Relaxed surfaces of GeZnNi2 (Fm-3m)

Miller indices refer to the conventional cell with roughly a = 5.7 Å. A slab's termination, or an adsorbate's site, needn't be the most stable one. Unless it was free, the lattice is the bulk crystal's, which may come from another functional.

A (110) slab (5 Ge, 10 Ni and 5 Zn atoms), relaxed in RPBE:
20
Lattice="4.1524 0 0 0 5.8723 0 0 0 22.2847" pbc="T T F"
Zn 0 2.936 6.749
Ge 0 0 6.917
Ni 2.076 1.408 7.107
Ni 2.076 4.464 7.107
Ge 2.076 2.936 8.997
Zn 2.076 0 9.121
Ni 0 1.47 9.1
Ni 0 4.403 9.1
Ge 0 0 11.142
Ni 2.076 1.506 11.142
Zn 0 2.936 11.142
Ni 2.076 4.366 11.142
Zn 2.076 0 13.164
Ni 0 1.47 13.185
Ni 0 4.403 13.185
Ge 2.076 2.936 13.288
Ni 2.076 1.408 15.178
Ni 2.076 4.464 15.178
Ge 0 0 15.368
Zn 0 2.936 15.536

A (110) slab with C added as an adsorbate (1 C, 10 Ge, 20 Ni and 10 Zn atoms), relaxed in RPBE with the first 24 atoms held:
41
Lattice="4.1524 5.8723 0 -4.1524 5.8723 0 0 0 22.2847" pbc="T T F"
Zn 0 2.936 5.499
Zn 0 8.809 5.499
Ge 0 0 5.667
Ge 0 5.872 5.667
Ni -2.076 4.464 5.857
Ni 2.076 4.464 5.857
Ni -2.076 7.28 5.857
Ni 2.076 7.28 5.857
Ge -2.076 2.936 7.747
Ge 2.076 2.936 7.747
Ni 0 1.47 7.85
Ni 0 4.403 7.85
Ni 0 7.342 7.85
Ni 0 10.275 7.85
Zn -2.076 5.872 7.871
Zn 2.076 5.872 7.871
Ge 0 0 9.892
Zn 0 2.936 9.892
Ni -2.076 4.366 9.892
Ni 2.076 4.366 9.892
Ge 0 5.872 9.892
Ni -2.076 7.379 9.892
Ni 2.076 7.379 9.892
Zn 0 8.809 9.892
Ni 0.018 1.48 11.949
Ni 0.018 4.393 11.947
Zn -2.07 5.877 11.939
Zn 2.082 5.867 11.941
Ni -0.005 7.353 11.948
Ni -0.005 10.265 11.947
Ge -2.07 2.937 11.973
Ge -2.071 8.808 12.057
Ni -2.066 4.372 13.917
Ni 2.086 7.375 13.918
Ge -4.143 5.873 14.142
Ge 0.009 5.874 14.142
Ni 2.085 4.699 14.207
Ni -2.067 7.048 14.2
Zn -0.024 2.938 14.407
Zn 0.041 8.81 14.402
C -2.067 8.809 14.564

A (110) slab with C added as an adsorbate (1 C, 10 Ge, 20 Ni and 10 Zn atoms), relaxed in RPBE with the first 24 atoms held:
41
Lattice="4.1524 5.8723 0 -4.1524 5.8723 0 0 0 22.2847" pbc="T T F"
Zn 0 2.936 5.499
Zn 0 8.809 5.499
Ge 0 0 5.667
Ge 0 5.872 5.667
Ni -2.076 4.464 5.857
Ni 2.076 4.464 5.857
Ni -2.076 7.28 5.857
Ni 2.076 7.28 5.857
Ge -2.076 2.936 7.747
Ge 2.076 2.936 7.747
Ni 0 1.47 7.85
Ni 0 4.403 7.85
Ni 0 7.342 7.85
Ni 0 10.275 7.85
Zn -2.076 5.872 7.871
Zn 2.076 5.872 7.871
Ge 0 0 9.892
Zn 0 2.936 9.892
Ni -2.076 4.366 9.892
Ni 2.076 4.366 9.892
Ge 0 5.872 9.892
Ni -2.076 7.379 9.892
Ni 2.076 7.379 9.892
Zn 0 8.809 9.892
Ni -0.018 4.452 11.944
Zn -2.114 5.884 11.919
Zn 2.083 5.882 11.918
Ge 2.054 2.942 11.976
Ni -0.016 7.334 11.967
Ge 2.068 8.818 11.977
Ni -0.016 10.229 11.966
Ni -0.021 1.491 12.067
Ni -2.08 4.429 13.878
Ni 2.042 4.425 13.874
Ni -2.253 7.344 13.92
Ni 2.22 7.342 13.917
C -0.015 1.413 14.085
Ge -0.013 5.915 14.13
Zn -0.017 8.627 14.25
Ge -0.021 11.227 14.471
Zn -0.02 3.319 14.658

A (110) slab with CH3 added as an adsorbate (1 C, 10 Ge, 3 H, 20 Ni and 10 Zn atoms), relaxed in RPBE with the first 24 atoms held:
44
Lattice="4.1524 5.8723 0 -4.1524 5.8723 0 0 0 22.2847" pbc="T T F"
Zn 0 2.936 5.499
Zn 0 8.809 5.499
Ge 0 0 5.667
Ge 0 5.872 5.667
Ni -2.076 4.464 5.857
Ni 2.076 4.464 5.857
Ni -2.076 7.28 5.857
Ni 2.076 7.28 5.857
Ge -2.076 2.936 7.747
Ge 2.076 2.936 7.747
Ni 0 1.47 7.85
Ni 0 4.403 7.85
Ni 0 7.342 7.85
Ni 0 10.275 7.85
Zn -2.076 5.872 7.871
Zn 2.076 5.872 7.871
Ge 0 0 9.892
Zn 0 2.936 9.892
Ni -2.076 4.366 9.892
Ni 2.076 4.366 9.892
Ge 0 5.872 9.892
Ni -2.076 7.379 9.892
Ni 2.076 7.379 9.892
Zn 0 8.809 9.892
Ni 0.018 4.403 11.925
Zn -2.076 5.864 11.887
Ni -0.018 10.275 11.925
Ni -0.009 1.474 11.965
Zn 2.076 5.935 11.995
Ni 0.009 7.346 11.965
Ge -2.076 8.801 12.017
Ge 2.076 8.785 12.034
Ni -2.076 4.449 13.879
Ni 2.076 4.438 13.913
Ni -2.076 7.24 13.902
Ge -0.006 5.85 14.091
Ge 0.006 11.723 14.091
Zn 0.059 2.938 14.244
Ni 2.076 7.416 14.244
Zn -0.059 8.811 14.244
C 2.076 7.658 16.25
H -1.19 2.313 16.626
H 2.076 6.63 16.634
H 1.19 8.185 16.626

A (110) slab with CH3 added as an adsorbate (1 C, 10 Ge, 3 H, 20 Ni and 10 Zn atoms), relaxed in RPBE with the first 24 atoms held:
44
Lattice="4.1524 5.8723 0 -4.1524 5.8723 0 0 0 22.2847" pbc="T T F"
Zn 0 2.936 5.499
Zn 0 8.809 5.499
Ge 0 0 5.667
Ge 0 5.872 5.667
Ni -2.076 4.464 5.857
Ni 2.076 4.464 5.857
Ni -2.076 7.28 5.857
Ni 2.076 7.28 5.857
Ge -2.076 2.936 7.747
Ge 2.076 2.936 7.747
Ni 0 1.47 7.85
Ni 0 4.403 7.85
Ni 0 7.342 7.85
Ni 0 10.275 7.85
Zn -2.076 5.872 7.871
Zn 2.076 5.872 7.871
Ge 0 0 9.892
Zn 0 2.936 9.892
Ni -2.076 4.366 9.892
Ni 2.076 4.366 9.892
Ge 0 5.872 9.892
Ni -2.076 7.379 9.892
Ni 2.076 7.379 9.892
Zn 0 8.809 9.892
Zn -2.077 5.874 11.865
Zn 2.075 5.87 11.865
Ni 0.001 7.301 11.886
Ni 0.001 10.316 11.886
Ge -2.056 8.809 12.039
Ge 2.054 8.809 12.045
Ni -0.002 1.583 12.147
Ni -0.002 4.29 12.147
Ni -2.121 4.521 13.878
Ni 2.119 4.51 13.876
Ni -2.033 7.234 13.876
Ni 2.031 7.224 13.878
Ge -0.004 5.895 14.107
Ge -0.004 11.722 14.107
Zn 0 8.809 14.191
Zn -0.006 2.936 14.589
C -0.001 2.936 16.619
H 0.52 2.038 16.972
H -1.035 2.936 16.98
H 0.52 3.834 16.972

A (110) slab with CH3 added as an adsorbate (1 C, 10 Ge, 3 H, 20 Ni and 10 Zn atoms), relaxed in RPBE with the first 24 atoms held:
44
Lattice="4.1524 5.8723 0 -4.1524 5.8723 0 0 0 22.2847" pbc="T T F"
Zn 0 2.936 5.499
Zn 0 8.809 5.499
Ge 0 0 5.667
Ge 0 5.872 5.667
Ni -2.076 4.464 5.857
Ni 2.076 4.464 5.857
Ni -2.076 7.28 5.857
Ni 2.076 7.28 5.857
Ge -2.076 2.936 7.747
Ge 2.076 2.936 7.747
Ni 0 1.47 7.85
Ni 0 4.403 7.85
Ni 0 7.342 7.85
Ni 0 10.275 7.85
Zn -2.076 5.872 7.871
Zn 2.076 5.872 7.871
Ge 0 0 9.892
Zn 0 2.936 9.892
Ni -2.076 4.366 9.892
Ni 2.076 4.366 9.892
Ge 0 5.872 9.892
Ni -2.076 7.379 9.892
Ni 2.076 7.379 9.892
Zn 0 8.809 9.892
Ni -0.001 1.452 11.932
Ni 0.001 4.383 11.939
Zn -2.067 5.872 11.891
Zn 2.068 5.872 11.892
Ni 0.001 7.362 11.939
Ni -0.001 10.293 11.932
Ge -2.077 2.937 12.028
Ge 2.075 2.935 12.028
Ni -2.104 4.507 13.892
Ni 2.097 4.505 13.894
Ni -2.104 7.238 13.892
Ni 2.097 7.24 13.894
Ge -0.004 5.872 14.134
Zn -0.005 2.941 14.211
Zn -0.005 8.804 14.211
Ge 4.146 5.872 14.618
C -4.145 5.872 16.666
H 0.536 0.897 17.011
H 3.127 5.872 17.034
H 0.536 10.848 17.011

A (110) slab (10 Ge, 20 Ni and 10 Zn atoms), relaxed in RPBE with the first 24 atoms held:
40
Lattice="4.1524 5.8723 0 -4.1524 5.8723 0 0 0 22.2847" pbc="T T F"
Zn 0 2.936 5.499
Zn 0 8.809 5.499
Ge 0 0 5.667
Ge 0 5.872 5.667
Ni -2.076 4.464 5.857
Ni 2.076 4.464 5.857
Ni -2.076 7.28 5.857
Ni 2.076 7.28 5.857
Ge -2.076 2.936 7.747
Ge 2.076 2.936 7.747
Ni 0 1.47 7.85
Ni 0 4.403 7.85
Ni 0 7.342 7.85
Ni 0 10.275 7.85
Zn -2.076 5.872 7.871
Zn 2.076 5.872 7.871
Ge 0 0 9.892
Zn 0 2.936 9.892
Ni -2.076 4.366 9.892
Ni 2.076 4.366 9.892
Ge 0 5.872 9.892
Ni -2.076 7.379 9.892
Ni 2.076 7.379 9.892
Zn 0 8.809 9.892
Ni 0.007 1.459 11.938
Ni 0.007 4.404 11.937
Zn -2.066 5.872 11.91
Zn 2.079 5.872 11.91
Ni 0.007 7.341 11.937
Ni 0.007 10.286 11.938
Ge -2.069 2.936 12.033
Ge -2.069 8.809 12.033
Ni -2.059 4.465 13.921
Ni 2.093 4.465 13.921
Ni -2.059 7.28 13.921
Ni 2.093 7.28 13.921
Ge -4.136 5.872 14.132
Ge 0.017 5.872 14.134
Zn 0.016 2.936 14.276
Zn 0.016 8.809 14.276
